Relaxed structures from a DFT study of a free-standing (110) film of 2 cation layers cut from non-polar orthorhombic (Pbcn) HfO2; indexed on a 4.9 × 5.7 × 5.2 Å cell, bare

They can include metastable forms, forms that only their symmetry keeps from distorting, and reference structures, such as a clean host or a free molecule. Many lattices were held, and may come from another functional. Learned potentials proposed many of the starting structures, and made any amorphous part.

A film (8 Hf and 16 O atoms), relaxed in r2SCAN+rVV10:
24
Lattice="5.2045 0 0 0 7.5226 0 0 0 20.1" pbc="T T F"
O 0.226 0.605 7.017
O 2.358 4.376 7.013
O 4.833 3.523 7.624
O 2.959 7.284 7.628
Hf 3.975 1.679 7.748
Hf 3.818 5.441 7.747
Hf 1.244 0.151 8.676
O 2.153 2.059 8.654
Hf 1.345 3.914 8.672
O 0.432 5.819 8.66
O 4.76 1.213 9.489
O 3.034 4.971 9.487
O 2.159 0.027 10.613
O 0.433 3.784 10.611
Hf 3.849 1.083 11.428
O 3.04 2.939 11.446
Hf 3.949 4.846 11.425
O 4.761 6.701 11.44
Hf 1.218 3.319 12.352
Hf 1.375 7.079 12.354
O 0.36 1.475 12.476
O 2.234 5.236 12.472
O 2.836 0.621 13.087
O 4.967 4.392 13.083
